Relaxed structures from a DFT study of Al on W's site at the 1/2⟨111⟩ edge dislocation in W (Im-3m)

They can include metastable forms and reference structures, such as a clean host or a free molecule. Learned potentials proposed many of the starting structures, and made any amorphous part.

The defect in the dipole's cell (AlW608), relaxed in PBEsol with the first 428 atoms held:
609
Lattice="39.8148 0 0 0.4843 31.2347 -2.5757 0 0 7.7272" pbc="T T T"
W 0.711 15.689 -1.291
W 3.355 15.82 -1.294
W 16.659 15.759 -1.286
W 6.01 15.929 -1.294
W 14.012 15.882 -1.284
W 8.679 15.984 -1.291
W 11.351 15.967 -1.287
W 0.592 20.234 -1.29
W 3.272 20.339 -1.292
W 16.762 20.297 -1.286
W 5.967 20.417 -1.292
W 11.377 20.444 -1.288
W 14.076 20.389 -1.286
W 8.672 20.455 -1.29
W 0.388 24.712 -1.285
W 3.152 24.807 -1.289
W 16.925 24.777 -1.291
W 5.909 24.88 -1.291
W 8.663 24.918 -1.29
W 11.415 24.911 -1.289
W 14.168 24.861 -1.289
W 22.781 28.905 -1.29
W 19.92 29.047 -1.291
W 37.164 28.962 -1.287
W 40.011 29.091 -1.287
W 3.028 29.21 -1.289
W 17.08 29.177 -1.29
W 5.849 29.31 -1.29
W 14.257 29.289 -1.29
W 8.653 29.368 -1.291
W 11.45 29.361 -1.29
W 5.374 9.097 -0.057
W 7.901 9.272 -0.063
W 0.574 0.068 -0.001
W 17.627 0.074 -0.002
W 3.426 0.197 -0.001
W 14.772 0.211 -0.003
W 6.273 0.311 -0.003
W 11.928 0.324 0
W 9.102 0.365 -0.002
W 26.237 4.12 -0.001
W 29.012 4.095 0
W 31.789 4.123 0.001
W 23.455 4.192 0
W 34.573 4.195 0
W 20.657 4.295 0.002
W 37.372 4.295 -0.003
W 0.37 4.408 -0.006
W 17.84 4.415 0.005
W 3.21 4.536 -0.01
W 14.991 4.553 0.006
W 6.105 4.687 -0.01
W 12.079 4.715 -0.001
W 9.093 4.819 0
W 23.569 8.638 -0.002
W 26.292 8.576 -0.002
W 29.019 8.553 -0.001
W 31.748 8.574 0.001
W 34.474 8.634 0.002
W 20.855 8.729 0.001
W 37.193 8.722 -0.002
W 18.154 8.838 0.008
W 39.901 8.827 -0.008
W 2.76 8.949 -0.023
W 15.489 8.968 0.026
W 10.375 9.293 0.041
W 18.364 13.384 -0.001
W 39.701 13.363 0
W 2.523 13.502 -0.004
W 15.731 13.528 0.002
W 5.157 13.643 -0.005
W 7.801 13.742 -0.004
W 13.098 13.666 0.002
W 10.452 13.753 0
W 2.43 18.047 -0.005
W 5.097 18.148 -0.005
W 15.82 18.071 0.002
W 7.779 18.21 -0.003
W 10.468 18.217 0
W 13.151 18.166 0.002
W 2.308 22.552 -0.002
W 5.031 22.632 -0.004
W 15.933 22.578 -0.001
W 7.758 22.681 -0.003
W 10.486 22.687 -0.001
W 13.212 22.651 0
W 18.875 26.91 -0.005
W 39.164 26.873 0.003
W 2.158 26.983 0
W 16.072 27.02 -0.002
W 4.952 27.076 -0.002
W 7.733 27.134 -0.003
W 10.508 27.145 -0.002
W 13.285 27.104 -0.001
W 27.611 30.897 -0.001
W 30.434 30.887 0.001
W 24.773 30.992 0
W 33.269 30.965 0
W 21.919 31.124 0
W 36.119 31.087 -0.002
W 38.972 31.217 -0.001
W 12.895 9.13 0.063
W 7.845 6.914 1.249
W 25.276 1.925 1.288
W 28.078 1.872 1.288
W 30.875 1.887 1.288
W 22.458 2.027 1.288
W 33.685 1.962 1.288
W 36.509 2.071 1.286
W 19.623 2.152 1.289
W 39.346 2.193 1.285
W 2.385 2.325 1.284
W 16.77 2.29 1.288
W 13.895 2.44 1.286
W 5.261 2.468 1.286
W 8.141 2.579 1.282
W 11.014 2.568 1.288
W 28.098 6.325 1.287
W 30.85 6.332 1.288
W 22.591 6.436 1.289
W 25.346 6.362 1.287
W 33.605 6.383 1.288
W 19.829 6.534 1.292
W 36.365 6.465 1.286
W 17.058 6.646 1.3
W 39.13 6.564 1.281
W 2.091 6.674 1.271
W 4.908 6.789 1.259
W 14.248 6.765 1.31
W 11.331 6.902 1.325
W 36.219 10.936 1.29
W 20.054 11.022 1.287
W 38.894 11.047 1.287
W 17.401 11.149 1.293
W 1.731 11.175 1.279
W 4.355 11.326 1.27
W 14.775 11.3 1.302
W 6.958 11.479 1.267
W 9.565 11.543 1.288
W 12.173 11.461 1.306
W 1.592 15.734 1.284
W 17.539 15.714 1.289
W 14.896 15.844 1.292
W 4.239 15.86 1.281
W 12.24 15.945 1.29
W 6.899 15.955 1.283
W 9.57 15.986 1.287
W 1.483 20.271 1.284
W 17.653 20.261 1.288
W 4.169 20.369 1.283
W 6.868 20.435 1.285
W 12.278 20.431 1.289
W 14.973 20.361 1.29
W 9.574 20.457 1.287
W 1.309 24.746 1.289
W 17.845 24.745 1.283
W 4.072 24.835 1.286
W 15.086 24.836 1.286
W 6.828 24.898 1.285
W 9.58 24.921 1.286
W 12.332 24.899 1.287
W 35.253 28.87 1.289
W 20.871 29.001 1.285
W 38.115 29.006 1.289
W 1.141 29.131 1.288
W 18.025 29.135 1.285
W 3.97 29.246 1.286
W 6.786 29.336 1.285
W 12.383 29.343 1.285
W 15.196 29.255 1.286
W 9.586 29.374 1.285
W 3.644 8.994 2.544
W 6.228 9.16 2.504
W 8.746 9.3 2.54
W 18.579 0.028 2.575
W 1.525 0.112 2.575
W 4.377 0.238 2.574
W 15.724 0.166 2.573
W 7.218 0.338 2.571
W 12.874 0.291 2.574
W 10.042 0.362 2.574
W 27.163 4.106 2.575
W 29.937 4.099 2.576
W 32.716 4.143 2.576
W 24.384 4.164 2.575
W 35.505 4.226 2.575
W 21.591 4.258 2.577
W 38.308 4.331 2.572
W 1.313 4.449 2.568
W 18.781 4.373 2.579
W 15.946 4.505 2.583
W 4.167 4.583 2.566
W 7.089 4.737 2.574
W 13.058 4.661 2.581
W 10.076 4.81 2.566
W 24.476 8.614 2.573
W 27.2 8.563 2.574
W 29.928 8.555 2.576
W 32.656 8.59 2.577
W 21.758 8.696 2.575
W 35.381 8.661 2.577
W 19.052 8.8 2.581
W 38.098 8.755 2.572
W 0.982 8.865 2.564
W 16.375 8.921 2.593
W 13.754 9.07 2.625
W 11.222 9.255 2.642
W 19.244 13.339 2.574
W 37.936 13.276 2.577
W 0.766 13.408 2.574
W 16.608 13.479 2.577
W 3.401 13.55 2.571
W 13.976 13.623 2.578
W 6.037 13.683 2.571
W 11.336 13.732 2.577
W 8.685 13.758 2.573
W 0.66 17.966 2.572
W 16.705 18.033 2.577
W 3.317 18.084 2.57
W 14.043 18.138 2.578
W 5.99 18.174 2.571
W 8.675 18.219 2.573
W 11.364 18.205 2.576
W 0.498 22.487 2.577
W 16.838 22.548 2.574
W 3.215 22.581 2.572
W 14.12 22.63 2.576
W 5.939 22.653 2.572
W 8.667 22.688 2.573
W 11.395 22.68 2.575
W 19.814 26.871 2.57
W 40.102 26.911 2.577
W 3.09 27.016 2.574
W 17.005 26.986 2.572
W 5.88 27.1 2.573
W 8.658 27.144 2.573
W 11.433 27.137 2.574
W 14.212 27.08 2.574
W 28.553 30.881 2.576
W 31.377 30.904 2.578
W 25.72 30.953 2.575
W 34.218 31.004 2.575
W 22.871 31.078 2.576
W 37.07 31.13 2.574
W 20.015 31.216 2.575
W 3.022 6.712 3.841
W 5.87 6.835 3.829
W 5.223 11.382 3.842
W 7.826 11.514 3.846
W 26.212 1.9 3.864
W 29.01 1.869 3.864
W 31.81 1.906 3.864
W 23.399 1.989 3.863
W 34.625 1.996 3.863
W 20.57 2.109 3.864
W 37.454 2.111 3.861
W 0.48 2.236 3.86
W 17.724 2.243 3.864
W 3.342 2.372 3.86
W 14.856 2.39 3.862
W 6.223 2.512 3.862
W 11.973 2.532 3.86
W 9.099 2.584 3.859
W 26.263 6.345 3.862
W 29.015 6.322 3.863
W 31.768 6.345 3.864
W 23.51 6.408 3.863
W 34.524 6.407 3.863
W 20.75 6.499 3.866
W 37.286 6.497 3.86
W 0.238 6.599 3.854
W 17.984 6.607 3.872
W 15.193 6.724 3.884
W 8.96 6.919 3.85
W 12.319 6.864 3.899
W 20.943 10.983 3.861
W 37.113 10.971 3.865
W 18.283 11.105 3.866
W 39.78 11.088 3.86
W 2.609 11.222 3.852
W 15.648 11.246 3.874
W 13.041 11.413 3.883
W 10.437 11.53 3.874
W 39.646 15.643 3.862
W 18.419 15.668 3.863
W 2.473 15.778 3.858
W 15.778 15.802 3.867
W 5.124 15.897 3.857
W 13.127 15.916 3.867
W 7.788 15.974 3.86
W 10.46 15.981 3.864
W 2.377 20.306 3.859
W 15.868 20.331 3.865
W 5.068 20.395 3.859
W 7.77 20.447 3.861
W 13.178 20.412 3.865
W 10.476 20.453 3.863
W 18.767 24.71 3.857
W 39.28 24.678 3.868
W 2.231 24.778 3.863
W 16.005 24.808 3.861
W 4.99 24.859 3.861
W 7.746 24.911 3.861
W 10.498 24.919 3.862
W 13.25 24.882 3.862
W 36.209 28.917 3.865
W 21.824 28.954 3.861
W 39.063 29.049 3.864
W 18.971 29.092 3.86
W 2.086 29.171 3.863
W 16.137 29.217 3.861
W 4.91 29.28 3.861
W 13.319 29.319 3.861
W 7.72 29.356 3.861
W 10.518 29.371 3.861
W 16.676 0.12 5.149
W 5.325 0.277 5.149
W 13.822 0.253 5.149
W 8.161 0.356 5.148
W 36.438 4.259 5.149
W 39.246 4.369 5.146
W 2.259 4.491 5.142
W 5.133 4.634 5.141
W 11.078 4.768 5.137
W 25.384 8.593 5.149
W 39.001 8.79 5.146
W 1.873 8.905 5.135
W 4.513 9.043 5.108
W 7.064 9.223 5.073
W 20.125 13.295 5.148
W 1.645 13.455 5.149
W 4.278 13.598 5.146
W 6.918 13.717 5.147
W 1.544 18.008 5.147
W 4.206 18.118 5.146
W 6.884 18.195 5.147
W 17.742 22.515 5.148
W 4.122 22.608 5.147
W 6.848 22.669 5.148
W 20.755 26.829 5.144
W 17.939 26.949 5.147
W 6.806 27.119 5.148
W 9.583 27.148 5.149
W 15.141 27.052 5.149
W 39.438 0.025 5.15
W 2.475 0.155 5.151
W 10.984 0.347 5.151
W 25.311 4.14 5.151
W 28.088 4.098 5.151
W 30.863 4.108 5.152
W 22.524 4.224 5.152
W 33.644 4.167 5.151
W 19.72 4.334 5.154
W 16.896 4.459 5.158
W 14.028 4.606 5.156
W 8.095 4.783 5.159
W 28.11 8.556 5.15
W 30.838 8.562 5.152
W 33.565 8.611 5.153
W 22.663 8.666 5.15
W 36.287 8.69 5.151
W 19.952 8.763 5.154
W 17.263 8.878 5.163
W 14.616 9.017 5.187
W 12.057 9.2 5.225
W 9.556 9.3 5.156
W 38.819 13.319 5.152
W 17.486 13.431 5.151
W 14.854 13.577 5.154
W 12.218 13.703 5.154
W 9.568 13.762 5.15
W 17.589 17.992 5.153
W 14.932 18.106 5.154
W 9.572 18.221 5.15
W 12.259 18.189 5.153
W 1.403 22.52 5.151
W 15.027 22.606 5.151
W 9.577 22.69 5.15
W 12.304 22.668 5.151
W 38.225 26.834 5.155
W 1.223 26.947 5.152
W 4.022 27.047 5.15
W 12.358 27.123 5.15
W 26.667 30.92 5.15
W 29.493 30.878 5.151
W 32.322 30.931 5.152
W 23.822 31.034 5.152
W 35.168 31.045 5.15
W 20.968 31.17 5.151
W 38.021 31.173 5.15
W 27.145 1.883 6.44
W 29.943 1.875 6.44
W 32.746 1.932 6.439
W 24.338 1.955 6.439
W 35.567 2.032 6.438
W 21.515 2.067 6.44
W 18.675 2.197 6.44
W 38.399 2.151 6.436
W 1.431 2.28 6.436
W 15.814 2.339 6.439
W 4.301 2.42 6.437
W 12.933 2.49 6.436
W 7.182 2.55 6.436
W 10.057 2.582 6.439
W 27.181 6.332 6.438
W 29.933 6.325 6.439
W 24.428 6.383 6.439
W 32.686 6.362 6.44
W 35.444 6.435 6.438
W 21.671 6.467 6.441
W 38.208 6.53 6.435
W 1.163 6.636 6.426
W 18.907 6.569 6.446
W 3.961 6.749 6.413
W 6.849 6.882 6.393
W 21.835 10.947 6.436
W 38.005 11.008 6.439
W 0.849 11.131 6.433
W 19.167 11.063 6.44
W 16.523 11.196 6.447
W 3.483 11.273 6.424
W 6.089 11.435 6.417
W 8.694 11.537 6.429
W 16.128 6.685 6.456
W 13.293 6.811 6.466
W 10.273 6.922 6.451
W 13.906 11.357 6.457
W 11.304 11.501 6.455
W 19.299 15.622 -1.289
W 27.313 19.744 -1.336
W 29.912 19.705 -1.262
W 32.504 19.808 -1.26
W 24.696 19.888 -1.305
W 22.078 20.048 -1.302
W 35.109 19.971 -1.275
W 37.746 20.111 -1.282
W 19.429 20.181 -1.289
W 28.301 24.316 -1.302
W 25.299 24.431 -1.318
W 34.636 24.495 -1.262
W 22.467 24.559 -1.308
W 37.432 24.605 -1.277
W 19.689 24.674 -1.297
W 28.537 28.659 -1.29
W 31.412 28.692 -1.287
W 25.663 28.753 -1.287
W 34.294 28.821 -1.287
W 31.745 24.349 -1.245
W 26.54 22.045 -0.078
W 29.024 13.027 -0.001
W 31.713 13.048 0.001
W 23.665 13.139 -0.004
W 26.337 13.055 -0.003
W 34.389 13.126 0.002
W 37.052 13.235 0.002
W 21.007 13.253 -0.003
W 26.378 17.54 -0.004
W 29.028 17.48 0
W 31.679 17.526 0.003
W 34.315 17.646 0.004
W 23.745 17.668 -0.006
W 21.113 17.814 -0.002
W 36.949 17.788 0.002
W 18.473 17.949 0.001
W 39.592 17.923 -0.002
W 29.039 21.952 -0.008
W 23.982 22.227 -0.04
W 34.08 22.2 0.043
W 36.721 22.336 0.016
W 21.335 22.366 -0.015
W 18.645 22.48 -0.005
W 39.409 22.451 0.004
W 27.519 26.474 0.014
W 30.5 26.459 -0.013
W 24.569 26.637 -0.007
W 33.461 26.607 0.008
W 21.699 26.785 -0.009
W 36.337 26.751 0.009
W 31.529 22.021 0.079
W 25.418 10.833 1.284
W 28.121 10.79 1.287
W 30.826 10.797 1.288
W 33.529 10.847 1.291
W 22.728 10.914 1.284
W 25.476 15.337 1.283
W 28.132 15.263 1.283
W 30.807 15.272 1.291
W 33.47 15.349 1.294
W 22.819 15.443 1.281
W 36.122 15.465 1.291
W 20.179 15.577 1.286
W 38.765 15.599 1.288
W 28.148 19.714 1.259
W 30.749 19.73 1.333
W 25.558 19.831 1.258
W 33.367 19.862 1.305
W 22.952 19.999 1.275
W 35.983 20.02 1.302
W 20.315 20.139 1.281
W 38.631 20.154 1.289
W 29.665 24.317 1.299
W 26.279 24.37 1.251
W 32.729 24.406 1.322
W 23.402 24.521 1.264
W 35.573 24.53 1.309
W 20.612 24.637 1.277
W 38.357 24.642 1.296
W 26.623 28.711 1.288
W 29.498 28.657 1.291
W 32.371 28.729 1.287
W 23.74 28.853 1.286
W 27.382 21.957 2.513
W 24.847 22.182 2.519
W 27.232 13.04 2.573
W 29.921 13.028 2.576
W 24.553 13.107 2.572
W 32.605 13.072 2.577
W 21.891 13.212 2.572
W 35.279 13.159 2.578
W 27.277 17.54 2.585
W 29.915 17.469 2.569
W 24.622 17.617 2.567
W 32.559 17.563 2.578
W 35.193 17.695 2.581
W 21.992 17.768 2.573
W 37.83 17.833 2.576
W 19.353 17.904 2.575
W 29.851 21.954 2.611
W 32.361 22.082 2.647
W 34.948 22.246 2.609
W 22.225 22.32 2.556
W 19.544 22.444 2.568
W 37.613 22.377 2.586
W 28.521 26.427 2.583
W 31.507 26.502 2.58
W 25.537 26.581 2.567
W 22.65 26.739 2.567
W 34.429 26.66 2.585
W 37.282 26.793 2.582
W 26.407 19.784 3.841
W 23.827 19.945 3.844
W 27.259 24.334 3.817
W 24.349 24.478 3.838
W 21.538 24.598 3.848
W 26.318 10.814 3.861
W 29.022 10.788 3.863
W 31.727 10.809 3.865
W 23.624 10.884 3.859
W 34.425 10.875 3.866
W 26.356 15.299 3.856
W 29.026 15.256 3.863
W 31.698 15.288 3.87
W 23.703 15.403 3.857
W 34.355 15.385 3.869
W 21.059 15.531 3.86
W 37.003 15.51 3.866
Al 29.03 19.685 3.862
W 31.654 19.764 3.885
W 34.235 19.918 3.883
W 21.193 20.095 3.856
W 36.867 20.067 3.871
W 18.545 20.221 3.862
W 39.515 20.194 3.864
W 30.759 24.32 3.908
W 33.685 24.453 3.892
W 36.505 24.567 3.88
W 27.582 28.673 3.861
W 30.454 28.661 3.869
W 24.701 28.803 3.863
W 33.333 28.774 3.865
W 25.446 13.081 5.148
W 22.777 13.174 5.148
W 30.78 17.527 5.141
W 25.5 17.581 5.148
W 22.868 17.72 5.145
W 28.218 21.961 5.106
W 25.707 22.113 5.085
W 23.111 22.274 5.121
W 20.442 22.406 5.141
W 29.502 26.417 5.149
W 26.516 26.525 5.147
W 23.604 26.691 5.143
W 28.128 13.03 5.15
W 30.817 13.035 5.153
W 33.499 13.096 5.154
W 36.166 13.196 5.154
W 28.141 17.474 5.158
W 33.437 17.597 5.159
W 36.07 17.743 5.153
W 20.233 17.86 5.151
W 38.711 17.878 5.151
W 30.684 21.936 5.206
W 33.215 22.154 5.213
W 35.831 22.291 5.172
W 38.51 22.415 5.159
W 32.49 26.555 5.161
W 35.385 26.706 5.16
W 27.219 10.8 6.438
W 29.923 10.789 6.439
W 32.628 10.827 6.442
W 24.519 10.854 6.435
W 35.324 10.904 6.442
W 27.247 15.279 6.435
W 29.92 15.26 6.443
W 32.58 15.323 6.443
W 24.586 15.365 6.432
W 35.24 15.423 6.445
W 21.938 15.486 6.434
W 37.884 15.554 6.441
